Relaxed structures from a DFT study of interstitial Ti in HfZrO4 (P-1)

They can include metastable forms and reference structures, such as a clean host or a free molecule. Learned potentials proposed many of the starting structures, and made any amorphous part.

A periodic cell (Hf12O48TiZr12, charge +2), relaxed in r2SCAN:
73
Lattice="-6.0065 5.1987 -5.2178 -6.0416 -5.2094 -5.2139 -3.3502 0.0228 10.493" pbc="T T T"
O -8.547 -0.848 -6.912
Zr -10.27 0.231 -6.692
Hf -7.361 -2.395 -6.272
Hf -7.361 2.83 -6.271
O -9.1 1.782 -5.984
O -10.98 -1.258 -5.274
O -6.313 -3.918 -5.081
O -6.256 1.321 -5.086
O -11.373 1.287 -5.032
O -8.072 -1.782 -4.282
O -8.07 3.449 -4.334
Hf -9.78 2.389 -4.046
Zr -6.851 -0.082 -3.668
Zr -12.084 -0.196 -3.616
O -8.646 0.851 -3.373
O -5.351 3.884 -2.672
O -10.297 -1.413 -2.61
O -5.323 -1.315 -2.648
O -5.979 -3.776 -2.459
Ti -8.252 -2.551 -2.529
O -5.849 1.401 -2.482
O -10.966 1.355 -2.427
O -12.713 -0.838 -1.715
O -7.614 -0.812 -1.67
O -2.505 -0.831 -1.734
O -7.669 4.387 -1.724
Zr -4.251 0.23 -1.497
Zr -14.515 0.223 -1.435
Zr -9.412 0.253 -1.413
Hf -6.54 2.848 -1.051
Hf -6.313 -2.347 -0.879
O -8.261 -3.413 -0.794
O -8.251 1.812 -0.761
O -3.099 1.796 -0.79
O -10.028 -1.263 0.004
O -4.819 -1.224 0.018
O -5.505 1.243 0.098
O -10.541 1.286 0.206
O -7.213 -1.773 0.917
O -12.346 -1.723 0.915
O -7.201 3.445 0.897
Hf -4.025 2.37 0.977
Hf -8.987 -2.783 1.192
Hf -8.947 2.404 1.181
Zr -0.892 -0.212 1.543
Zr -11.183 -0.182 1.627
Zr -6.063 -0.211 1.618
O -7.799 -4.34 1.824
O -2.68 0.896 1.821
O -12.966 0.885 1.898
O -7.806 0.857 1.854
O -4.455 -1.361 2.605
O -9.603 -1.342 2.605
O -9.566 3.871 2.588
O -10.088 -3.818 2.809
O -10.093 1.382 2.817
O -4.989 1.353 2.769
O -6.759 -0.847 3.534
Zr -3.455 0.115 3.793
Zr -8.486 0.255 3.79
Hf -5.626 -2.402 4.234
Hf -5.572 2.818 4.237
O -7.352 -3.434 4.491
O -7.301 1.793 4.487
O -4.05 -1.285 5.215
O -9.174 -1.226 5.217
O -9.117 3.968 5.196
O -4.482 1.282 5.402
O -6.355 -1.738 6.133
Hf -8.087 -2.767 6.395
Hf -8.031 2.457 6.39
Zr -5.169 -0.203 6.83
O -6.897 0.9 7.084

A periodic cell (Hf12O48TiZr12, charge +1, atomic moments summing to 0.8 μB), relaxed in r2SCAN:
73
Lattice="-6.0065 5.1987 -5.2178 -6.0416 -5.2094 -5.2139 -3.3502 0.0228 10.493" pbc="T T T"
O -8.521 -0.848 -6.988
Zr -10.283 0.26 -6.698
Hf -7.396 -2.357 -6.308
Hf -7.368 2.81 -6.308
O -9.072 1.741 -5.988
O -10.942 -1.269 -5.34
O -6.148 -4.024 -5.095
O -6.28 1.231 -5.099
O -11.402 1.287 -5.068
O -8.127 -1.739 -4.385
O -8.09 3.464 -4.41
Hf -9.858 -2.805 -4.102
Hf -9.832 2.41 -4.109
Zr -12.059 -0.172 -3.661
Zr -6.978 -0.205 -3.681
O -8.675 0.904 -3.379
O -5.121 4.061 -2.972
O -10.518 -1.331 -2.69
O -5.377 -1.272 -2.689
O -5.833 -3.779 -2.472
O -10.982 1.366 -2.455
O -5.827 1.475 -2.464
O -2.519 -0.864 -1.793
O -7.674 -0.846 -1.765
O -7.54 4.347 -1.775
O -12.828 -0.824 -1.613
Zr -9.397 0.239 -1.469
Zr -4.239 0.235 -1.484
Hf -6.495 -2.352 -1.061
Hf -6.497 2.804 -0.988
O -8.21 -3.434 -0.807
O -3.039 1.745 -0.773
O -8.175 1.751 -0.745
O -10.035 -1.266 -0.081
O -4.902 -1.268 -0.089
O -5.373 1.291 0.149
O -10.466 1.315 0.167
Ti -13.481 -0.15 0.421
O -7.24 -1.705 0.818
O -12.327 -1.801 0.908
O -7.204 3.48 0.902
Hf -8.977 -2.755 1.075
Hf -8.93 2.397 1.139
Zr -0.943 -0.205 1.514
Zr -11.077 -0.168 1.629
Zr -6.033 -0.219 1.551
O -7.788 -4.273 1.763
O -7.754 0.889 1.848
O -2.637 0.896 1.811
O -12.809 1.062 1.918
O -4.428 -1.338 2.518
O -9.641 3.858 2.477
O -9.52 -1.34 2.565
O -10.217 -3.744 2.7
O -10.03 1.382 2.799
O -4.93 1.373 2.752
O -6.757 -0.9 3.45
Zr -8.675 -4.957 3.524
Zr -3.346 0.237 3.729
Zr -8.464 0.218 3.76
Hf -5.586 -2.384 4.185
Hf -5.571 2.818 4.166
O -7.249 -3.543 4.547
O -7.269 1.719 4.482
O -4.01 -1.259 5.119
O -9.095 3.865 5.088
O -9.164 -1.279 5.174
O -4.485 1.295 5.326
O -6.37 -1.662 6.032
Hf -8.088 -2.674 6.388
Hf -8.072 2.318 6.359
Zr -5.184 -0.181 6.727
O -6.919 0.849 7.075

A periodic cell (Hf12O48TiZr12, charge +1, atomic moments summing to 0.8 μB), relaxed in r2SCAN:
73
Lattice="-6.0065 5.1987 -5.2178 -6.0416 -5.2094 -5.2139 -3.3502 0.0228 10.493" pbc="T T T"
O -8.524 -0.839 -6.978
Zr -10.251 0.258 -6.686
Hf -7.369 -2.359 -6.266
Hf -7.305 2.798 -6.215
O -9.049 1.758 -5.964
O -10.91 -1.252 -5.284
O -11.384 1.311 -5.055
O -6.245 1.308 -5.07
O -6.262 -3.902 -5.046
O -8.117 -1.726 -4.372
O -8.065 3.467 -4.326
Hf -9.816 -2.782 -4.114
Hf -9.788 2.401 -4.082
Zr -12.046 -0.186 -3.662
Zr -6.893 -0.2 -3.675
O -8.614 0.886 -3.383
O -10.446 -1.383 -2.674
O -5.303 -1.325 -2.687
O -5.304 3.879 -2.673
O -10.911 1.337 -2.459
O -5.768 1.379 -2.462
O -5.847 -3.817 -2.441
O -2.48 -0.872 -1.675
O -12.705 -0.766 -1.713
O -7.601 -0.846 -1.748
O -7.598 4.37 -1.726
Zr -4.23 0.219 -1.482
Zr -9.31 0.253 -1.465
Zr -14.448 0.254 -1.378
Hf -6.456 -2.37 -1.033
Hf -11.552 -2.247 -1.019
Hf -6.426 2.85 -1.039
O -8.165 1.796 -0.764
O -3.05 1.77 -0.811
O -8.207 -3.412 -0.74
O -4.884 -1.245 -0.071
O -9.999 -1.192 -0.041
O -10.477 1.337 0.172
O -5.354 1.302 0.175
O -12.356 -1.666 0.876
O -7.21 -1.71 0.86
O -7.191 3.494 0.86
Hf -8.923 -2.767 1.16
Hf -8.894 2.409 1.16
Zr -6.005 -0.208 1.549
Zr -11.172 -0.155 1.592
Zr -0.885 -0.184 1.565
O -7.767 0.887 1.84
O -2.674 0.895 1.839
O -7.773 -4.302 1.858
O -12.887 0.952 1.892
O -4.437 -1.355 2.552
O -9.601 -1.316 2.553
O -9.41 3.811 2.658
O -10.121 1.414 2.778
O -10 -3.784 2.869
O -5.048 1.283 2.925
O -6.797 -0.962 3.45
Zr -8.57 0.234 3.714
Zr -3.305 0.257 3.765
Hf -5.528 -2.459 4.182
O -7.287 1.867 4.437
O -7.262 -3.445 4.524
Ti -6.221 0.204 4.995
O -9.179 -1.253 5.187
O -4.105 -1.152 5.185
O -9.098 3.979 5.241
O -4.518 1.393 5.441
O -6.372 -1.598 6.04
Hf -8.046 -2.752 6.387
Hf -8.025 2.464 6.399
O -6.804 0.889 6.976
Zr -4.943 -0.173 7.057

A periodic cell (Hf12O48TiZr12, atomic moments summing to 1.6 μB), relaxed in r2SCAN:
73
Lattice="-6.0065 5.1987 -5.2178 -6.0416 -5.2094 -5.2139 -3.3502 0.0228 10.493" pbc="T T T"
O -8.453 -0.799 -7.004
Zr -10.204 0.207 -6.68
Hf -7.334 -2.322 -6.329
O -9.012 1.716 -6.005
O -10.918 -1.276 -5.268
O -6.333 -3.918 -5.097
O -6.237 1.246 -5.147
O -11.376 1.261 -5.076
O -8.102 3.558 -4.509
O -8.117 -1.742 -4.424
Hf -9.807 2.384 -4.159
Hf -9.848 -2.803 -4.13
Zr -12.068 -0.232 -3.662
Zr -6.927 -0.224 -3.727
Zr -6.699 4.941 -3.524
O -8.653 0.888 -3.425
O -5.39 -1.405 -2.768
O -10.463 -1.372 -2.701
O -5.159 3.756 -2.62
O -10.967 1.339 -2.477
O -5.916 1.368 -2.546
O -5.773 -3.861 -2.445
O -2.592 -1.034 -1.882
O -12.766 -0.906 -1.751
O -7.642 -0.879 -1.793
O -7.604 4.279 -1.746
Zr -4.356 0.158 -1.611
Zr -14.553 0.158 -1.455
Zr -9.366 0.215 -1.505
Hf -6.492 -2.407 -1.086
Hf -6.414 2.769 -1.038
O -3.112 1.872 -0.902
O -8.202 -3.497 -0.832
O -8.167 1.716 -0.784
Ti -2.079 0.196 -0.342
O -10.014 -1.293 -0.103
O -4.963 -1.331 -0.123
O -10.501 1.26 0.129
O -5.392 1.275 0.123
O -7.247 -1.769 0.808
O -7.201 3.444 0.843
O -12.29 -1.803 0.87
Hf -8.94 -2.84 1.083
Hf -8.91 2.358 1.094
Zr -11.156 -0.23 1.534
Zr -6.014 -0.249 1.502
O -2.571 0.838 1.668
O -7.836 -4.354 1.83
O -12.892 0.846 1.829
O -7.73 0.85 1.801
O -9.559 -1.417 2.511
O -4.41 -1.368 2.48
O -9.551 3.811 2.513
O -10.014 1.321 2.727
O -4.886 1.332 2.72
O -10.231 -3.943 2.865
O -6.723 -0.903 3.421
Zr -8.435 0.213 3.726
Zr -3.342 0.17 3.692
Hf -5.598 -2.426 4.148
Hf -10.605 2.774 4.173
Hf -5.543 2.802 4.155
O -7.336 -3.479 4.441
O -7.246 1.709 4.435
O -9.111 -1.252 5.141
O -4.013 -1.3 5.102
O -8.98 3.856 5.23
O -4.458 1.245 5.352
O -6.334 -1.775 6.034
Hf -8.05 -2.833 6.327
Hf -8.003 2.369 6.361
Zr -5.144 -0.257 6.732
O -6.892 0.801 7.013

A periodic cell (Hf24O96TiZr24, charge +4), relaxed in r2SCAN:
145
Lattice="4.2063 -10.4216 -5.2528 -4.2767 -10.3946 5.2606 -6.9153 -0.0147 -10.4522" pbc="T T T"
Zr -3.662 -10.677 -14.165
O -2.538 -9.109 -13.014
O -4.287 -6.092 -12.259
O -4.34 -11.316 -12.249
Zr -1.023 -10.331 -11.97
Hf -3.157 -7.626 -11.56
Hf -3.187 -12.835 -11.544
O -4.857 -8.696 -11.265
O -4.873 -13.902 -11.241
O -6.785 -16.91 -10.574
O -1.606 -11.723 -10.566
O -6.681 -6.493 -10.552
O -6.699 -11.718 -10.549
O -6.676 -1.299 -10.545
O -2.009 -9.165 -10.373
O -3.869 -6.977 -9.656
O -3.899 -12.188 -9.631
Hf -5.952 -18.432 -9.512
O -3.929 -17.476 -9.518
Hf -5.617 -13.251 -9.352
Hf -5.607 -8.03 -9.366
Hf -0.518 -8.004 -9.369
Hf -5.617 -2.848 -9.371
Zr -7.909 -15.833 -8.917
Zr -2.636 -15.72 -8.935
Zr -7.808 -10.662 -8.917
Zr -2.731 -10.651 -8.925
Zr -7.805 -5.423 -8.902
Zr -2.709 -5.435 -8.95
O 0.69 -9.51 -8.742
O -4.434 -4.348 -8.662
O -4.423 -14.8 -8.643
O -4.449 -9.554 -8.647
O -6.255 -17.034 -7.96
O -1.129 -11.775 -7.959
O -1.106 -6.564 -7.977
O -6.25 -11.8 -7.935
O -6.237 -6.583 -7.922
O -6.225 -1.369 -7.935
O -1.621 -9.047 -7.753
O -6.736 -14.302 -7.709
O -1.632 -14.268 -7.735
O -6.751 -9.068 -7.7
O -6.733 -3.857 -7.71
O -3.451 -16.718 -7.092
O 1.696 -11.273 -7.051
O -8.551 -11.297 -6.986
O -3.434 -11.291 -7.006
O -3.412 -6.079 -7.022
O -8.533 -6.09 -6.932
Zr -0.053 -10.198 -6.769
Zr -5.201 -15.409 -6.729
Zr -5.155 -10.2 -6.735
Zr -5.132 -4.985 -6.749
Hf -7.405 -12.836 -6.318
Hf -2.258 -12.798 -6.296
Hf -7.378 -7.642 -6.319
Hf -2.232 -7.587 -6.326
O -4.037 -19.009 -6.187
O 1.099 -8.651 -6.084
Hf -1.966 -17.875 -5.984
O -3.943 -13.96 -6.014
O -9.122 -13.887 -6.003
O -9.158 -8.656 -5.991
O -3.984 -8.645 -6.024
O -3.948 -3.454 -6.035
O -5.829 -16.908 -5.337
O -5.816 -11.736 -5.337
O -0.701 -11.67 -5.335
O -5.871 -6.48 -5.285
O -0.679 -6.471 -5.344
O -0.547 -16.778 -5.206
O -6.3 -14.353 -5.11
O -1.17 -14.301 -5.112
O -6.313 -9.161 -5.071
O -1.196 -9.128 -5.114
O -6.248 -3.911 -5.107
O -1.146 -3.902 -5.119
O -3.011 -17.294 -4.402
O -8.164 -12.157 -4.408
O 2.117 -12.171 -4.431
O -3.033 -12.13 -4.413
O 2.146 -6.994 -4.433
O -2.99 -6.919 -4.421
O -2.99 -1.71 -4.438
Hf -4.668 -7.96 -4.167
Hf -4.718 -13.252 -4.134
Hf 0.399 -13.209 -4.135
Hf 0.394 -8.024 -4.144
Hf -4.671 -2.792 -4.133
Zr -6.907 -10.775 -3.756
Zr -1.827 -10.616 -3.711
Zr -1.767 -5.407 -3.702
Zr -1.793 -15.731 -3.608
O 1.562 -14.755 -3.428
O -3.552 -14.713 -3.389
O 1.541 -9.557 -3.448
O -8.729 -9.472 -3.423
O -3.663 -9.53 -3.373
O -3.507 -4.299 -3.419
O -0.254 -16.973 -2.677
O -0.27 -11.758 -2.725
O -5.372 -11.727 -2.713
Ti -7.795 -8.063 -2.703
O -0.204 -6.564 -2.728
O -5.284 -6.517 -2.636
O -0.747 -19.464 -2.51
O -5.876 -14.224 -2.486
O -0.729 -14.245 -2.475
O -0.756 -9.048 -2.493
O -6.123 -8.872 -2.503
O -0.697 -3.842 -2.498
O -2.576 -16.446 -1.764
O -7.704 -11.256 -1.806
O -2.482 -6.048 -1.763
O -2.528 -11.249 -1.743
Zr -4.313 -15.354 -1.481
Zr 0.863 -15.394 -1.514
Zr -4.19 -10.21 -1.462
Zr 0.839 -10.189 -1.514
Zr 0.872 -4.993 -1.513
Zr -4.17 -4.918 -1.508
Hf -1.474 -18.003 -1.128
Hf -6.515 -12.777 -1.055
Hf -1.334 -7.586 -1.07
Hf -1.324 -2.377 -1.085
Hf -1.359 -12.804 -1.045
O -3.097 -13.847 -0.784
O -3.097 -8.615 -0.766
O -3.051 -3.407 -0.793
O -4.944 -11.651 -0.081
O -0.424 -19.584 0.064
O -0.277 -14.342 0.129
O -0.26 -9.136 0.122
O -0.254 -3.925 0.121
O -5.367 -9.079 0.152
O -2.114 -12.145 0.837
O -2.036 -6.968 0.882
Hf -3.842 -13.203 1.114
Hf -3.717 -8.011 1.208
Zr -6.07 -10.61 1.57
O -2.687 -14.734 1.811
O -2.628 -9.559 1.832
O -4.476 -11.748 2.536
Zr -3.383 -10.224 3.719

A periodic cell (Hf24O96TiZr24, charge +2), relaxed in r2SCAN:
145
Lattice="4.2063 -10.4216 -5.2528 -4.2767 -10.3946 5.2606 -6.9153 -0.0147 -10.4522" pbc="T T T"
Zr -3.602 -10.634 -14.158
O -2.484 -9.056 -12.971
O -4.308 -11.291 -12.252
O -4.311 -6.095 -12.247
Zr -0.935 -10.228 -11.954
Hf -3.156 -12.82 -11.541
Hf -3.153 -7.613 -11.534
O -4.879 -13.881 -11.265
O -4.866 -8.686 -11.257
O -1.581 -11.709 -10.566
O -6.697 -6.493 -10.55
O -6.742 -16.895 -10.545
O -6.716 -11.697 -10.549
O -6.518 -1.238 -10.524
O -2.053 -9.159 -10.351
O -3.949 -17.382 -9.65
O -3.903 -12.171 -9.644
O -3.886 -6.98 -9.635
Hf -5.614 -13.245 -9.365
Hf -5.608 -8.039 -9.355
Hf -0.489 -8.033 -9.384
Hf -5.721 -18.322 -9.344
Hf -5.612 -2.875 -9.329
Zr -2.728 -15.858 -8.936
Zr -7.893 -15.826 -8.911
Zr -2.712 -10.65 -8.924
Zr -7.829 -10.628 -8.943
Zr -2.69 -5.463 -8.924
Zr -7.832 -5.443 -8.918
O -4.457 -14.765 -8.654
O 0.639 -9.582 -8.705
O -4.424 -4.369 -8.651
O -4.459 -9.567 -8.648
O -1.108 -6.591 -7.954
O -6.295 -16.956 -7.925
O -6.287 -11.802 -7.931
O -1.13 -11.794 -7.949
O -6.244 -6.579 -7.935
O -6.206 -1.37 -7.926
O -6.747 -14.296 -7.712
O -1.64 -14.284 -7.725
O -6.765 -9.07 -7.711
O -1.633 -9.072 -7.722
O -6.73 -3.865 -7.709
O -3.447 -16.515 -7.02
O -3.437 -11.306 -7.006
O 1.733 -11.258 -7.025
O -8.559 -6.093 -7
O -3.418 -6.108 -7.008
O -8.52 -11.251 -6.919
Zr -5.149 -15.423 -6.726
Zr -5.163 -10.219 -6.731
Zr -0.037 -10.2 -6.748
Zr -5.138 -5.001 -6.727
Hf -2.282 -18.02 -6.299
Hf -7.321 -12.924 -6.294
Hf -2.252 -12.815 -6.305
Hf -7.359 -7.573 -6.312
Hf -2.253 -7.621 -6.304
O -4.011 -19.089 -6.05
O 1.139 -8.661 -6.052
O -9.097 -13.872 -5.997
O -3.972 -13.897 -6.019
O -9.107 -8.698 -6.028
O -4.004 -8.684 -6.014
O -3.956 -3.482 -6.025
O -5.846 -16.907 -5.315
O -0.714 -16.9 -5.34
O -5.807 -11.723 -5.294
O -0.677 -11.696 -5.338
O -5.82 -6.507 -5.317
O -0.69 -6.498 -5.337
Ti -8.72 -10.458 -5.185
O -6.298 -14.355 -5.096
O -1.149 -14.343 -5.11
O -6.375 -9.175 -5.1
O -1.167 -9.147 -5.107
O -6.278 -3.943 -5.096
O -1.141 -3.942 -5.114
O -3.031 -17.373 -4.406
O -2.99 -12.177 -4.396
O 2.178 -12.164 -4.441
O -3.003 -6.974 -4.393
O 2.123 -6.945 -4.427
O -2.992 -1.784 -4.402
O -8.128 -12.187 -4.338
Hf -4.701 -13.256 -4.116
Hf 0.407 -13.221 -4.142
Hf -4.71 -8.027 -4.122
Hf 0.401 -8.027 -4.14
Hf -4.719 -2.839 -4.116
Zr -1.832 -15.837 -3.699
Zr -1.813 -10.641 -3.699
Zr -1.807 -5.439 -3.697
Zr -6.753 -10.656 -3.528
O -8.723 -9.566 -3.462
O -3.567 -14.766 -3.414
O 1.574 -14.734 -3.441
O -3.571 -9.576 -3.421
O 1.588 -9.537 -3.442
O -3.544 -4.351 -3.424
O -0.24 -16.95 -2.718
O -0.213 -11.77 -2.726
O -5.351 -6.575 -2.703
O -0.215 -6.561 -2.722
O -0.884 -19.382 -2.56
O -5.269 -11.838 -2.643
O -5.883 -14.283 -2.472
O -0.737 -14.249 -2.494
O -5.827 -9.059 -2.459
O -0.718 -9.052 -2.494
O -0.707 -3.849 -2.495
O -2.558 -16.464 -1.773
O -2.517 -6.069 -1.774
O -7.643 -11.273 -1.723
O -2.496 -11.265 -1.747
Zr -4.298 -15.398 -1.488
Zr 0.84 -15.381 -1.526
Zr -4.217 -10.192 -1.454
Zr 0.861 -10.192 -1.52
Zr -4.253 -4.986 -1.504
Zr 0.876 -4.985 -1.513
Hf -1.431 -17.974 -1.069
Hf -1.362 -12.808 -1.064
Hf -1.342 -7.583 -1.082
Hf -1.351 -2.406 -1.076
Hf -6.497 -12.836 -1.03
O -3.096 -13.863 -0.781
O -3.073 -8.638 -0.802
O -3.054 -3.44 -0.81
O -4.942 -11.687 -0.066
O -0.321 -19.514 0.1
O -0.283 -14.33 0.128
O -5.397 -9.132 0.123
O -0.272 -9.132 0.124
O -0.242 -3.915 0.118
O -2.106 -6.938 0.823
O -2.119 -12.146 0.867
Hf -3.848 -13.223 1.105
Hf -3.844 -7.971 1.078
Zr -6.133 -10.626 1.504
O -2.684 -14.726 1.828
O -2.702 -9.538 1.78
O -4.512 -11.763 2.52
Zr -3.621 -10.15 3.553

A periodic cell (Hf24O96TiZr24, atomic moments summing to 1.6 μB), relaxed in r2SCAN:
145
Lattice="4.2063 -10.4216 -5.2528 -4.2767 -10.3946 5.2606 -6.9153 -0.0147 -10.4522" pbc="T T T"
Zr -3.626 -10.689 -14.187
O -2.524 -9.077 -12.979
O -4.363 -11.351 -12.277
O -4.282 -6.1 -12.294
Zr -0.928 -10.234 -11.995
Hf -3.15 -7.609 -11.569
Hf -3.172 -12.835 -11.536
O -4.864 -8.685 -11.272
O -4.873 -13.997 -11.205
O -6.671 -16.938 -10.58
O -6.739 -11.683 -10.574
O -1.609 -11.709 -10.59
O -6.707 -6.492 -10.563
O -6.689 -1.318 -10.572
O -2.068 -9.155 -10.367
Ti -4.832 -15.838 -10.192
O -3.958 -12.151 -9.679
O -3.902 -6.957 -9.668
Hf -5.678 -18.549 -9.36
Hf -5.715 -13.206 -9.384
Hf -5.624 -8.026 -9.371
Hf -0.505 -8.049 -9.402
Hf -5.605 -2.842 -9.368
Zr -7.826 -15.809 -8.959
Zr -2.738 -10.656 -8.961
Zr -2.591 -15.824 -8.867
Zr -7.872 -10.632 -8.934
Zr -7.844 -5.421 -8.919
Zr -2.707 -5.442 -8.949
O 0.675 -9.554 -8.702
O -4.461 -9.542 -8.667
O -4.448 -4.358 -8.659
O -4.381 -14.652 -8.607
O -6.197 -16.955 -8.008
O -1.141 -11.765 -7.986
O -1.125 -6.582 -7.984
O -6.296 -11.762 -7.946
O -6.286 -6.574 -7.938
O -6.249 -1.391 -7.947
O -6.77 -14.258 -7.726
O -1.586 -14.243 -7.729
O -6.762 -9.062 -7.721
O -1.63 -9.068 -7.748
O -6.762 -3.876 -7.706
O 1.692 -11.293 -7.059
O -3.42 -16.477 -6.995
O -8.593 -11.304 -7.013
O -3.453 -11.304 -7.043
O -3.423 -6.096 -7.03
O -8.605 -6.068 -6.908
Zr -5.171 -10.202 -6.75
Zr -0.038 -10.192 -6.783
Zr -5.171 -15.391 -6.72
Zr -5.151 -4.992 -6.726
Hf -2.29 -18.03 -6.33
Hf -7.416 -12.805 -6.302
Hf -2.274 -12.802 -6.335
Hf -7.364 -7.641 -6.293
Hf -2.253 -7.608 -6.327
O -4.026 -19.091 -6.054
O 1.159 -8.668 -6.075
O -9.126 -13.892 -6.007
O -3.986 -13.874 -6.027
O -9.111 -8.697 -6.019
O -3.965 -8.692 -6.043
O -3.932 -3.476 -6.044
O -0.73 -16.9 -5.351
O -0.713 -11.688 -5.373
O -0.674 -6.492 -5.362
O -5.859 -16.9 -5.344
O -5.839 -11.703 -5.336
O -5.774 -6.515 -5.333
O -1.19 -14.348 -5.167
O -6.312 -14.345 -5.108
O -6.296 -9.154 -5.119
O -1.148 -9.133 -5.131
O -6.21 -3.896 -5.101
O -1.149 -3.939 -5.122
O 2.09 -12.146 -4.469
O 2.158 -6.952 -4.466
O -3.061 -17.384 -4.432
O -8.152 -12.18 -4.398
O -3.02 -12.153 -4.423
O -2.987 -6.968 -4.422
O -2.973 -1.745 -4.428
O -8.085 -7.099 -4.319
Hf 0.349 -13.192 -4.203
Hf 0.428 -8.017 -4.164
Hf -4.748 -13.221 -4.138
Hf -4.725 -8.028 -4.142
Hf -4.679 -2.811 -4.135
Zr -1.904 -15.84 -3.771
Zr -6.959 -10.652 -3.693
Zr -1.835 -10.615 -3.723
Zr -1.802 -5.439 -3.72
O -3.625 -14.772 -3.464
O 1.532 -14.714 -3.507
O -8.724 -9.628 -3.418
O -3.568 -9.538 -3.438
O 1.586 -9.531 -3.448
O -3.539 -4.36 -3.446
O -0.325 -16.998 -2.779
O -0.239 -11.73 -2.755
O -5.372 -11.77 -2.719
O -5.261 -6.623 -2.672
O -0.202 -6.565 -2.745
O -0.891 -14.164 -2.619
O -0.773 -19.47 -2.511
O -5.89 -14.256 -2.487
O -5.891 -9.074 -2.5
O -0.729 -9.039 -2.507
O -0.704 -3.856 -2.507
O -2.56 -16.465 -1.802
O -7.677 -11.292 -1.765
O -2.558 -11.239 -1.805
O -2.492 -6.061 -1.776
Zr 0.622 -15.378 -1.73
Zr -4.301 -15.389 -1.511
Zr -4.289 -10.178 -1.517
Zr 0.85 -10.181 -1.535
Zr -4.237 -4.992 -1.5
Zr 0.885 -4.991 -1.547
Hf -1.403 -18.002 -1.086
Hf -6.5 -12.8 -1.067
Hf -1.41 -12.771 -1.116
Hf -1.354 -7.591 -1.082
Hf -1.344 -2.393 -1.104
O -3.149 -13.832 -0.835
O -3.086 -8.651 -0.804
O -3.075 -3.438 -0.83
O -4.943 -11.67 -0.1
O -0.43 -14.269 0.025
O -0.334 -19.582 0.099
O -5.412 -9.12 0.119
O -0.275 -9.118 0.113
O -0.263 -3.936 0.116
O -2.156 -12.113 0.797
O -2.118 -6.937 0.845
Hf -3.849 -13.218 1.094
Hf -3.844 -8.021 1.086
Zr -6.067 -10.619 1.537
O -2.673 -14.711 1.803
O -2.678 -9.525 1.806
O -4.49 -11.76 2.515
Zr -3.404 -10.191 3.72
